Relaxed structures from a DFT study of gaseous TeMe2; name: dimethyltellurium

They can include metastable forms and fragments. An ion may have rearranged or come apart. Learned potentials proposed many of the starting structures.

The neutral form of TeMe2 (2 C, 6 H and 1 Te atoms, singlet), relaxed in ωB97X-D3(BJ):
9
pbc="F F F"
Te -0.652 0.509 -1.181
C 1.39 0.339 -0.616
H 1.644 -0.707 -0.452
H 1.995 0.734 -1.432
H 1.575 0.921 0.285
C -1.386 -0.343 0.624
H -1.079 0.266 1.473
H -1.015 -1.36 0.731
H -2.474 -0.359 0.567

The cation of TeMe2 (2 C, 6 H and 1 Te atoms, charge +1, doublet), relaxed in ωB97X-D3(BJ):
9
pbc="F F F"
Te -0.625 0.507 -1.142
C 1.4 0.337 -0.614
H 1.62 -0.719 -0.449
H 2.001 0.736 -1.429
H 1.56 0.905 0.304
C -1.398 -0.339 0.617
H -1.072 0.274 1.459
H -1.003 -1.351 0.711
H -2.484 -0.351 0.543

The anion of TeMe2 (2 C, 6 H and 1 Te atoms, charge -1, doublet), relaxed in ωB97X-D3(BJ):
9
pbc="F F F"
Te -0.915 0.57 -1.455
C 1.479 0.265 -0.432
H 1.581 -0.806 -0.25
H 2.153 0.636 -1.203
H 1.497 0.865 0.48
C -1.391 -0.276 0.471
H -1.012 0.379 1.256
H -0.921 -1.257 0.566
H -2.472 -0.377 0.567
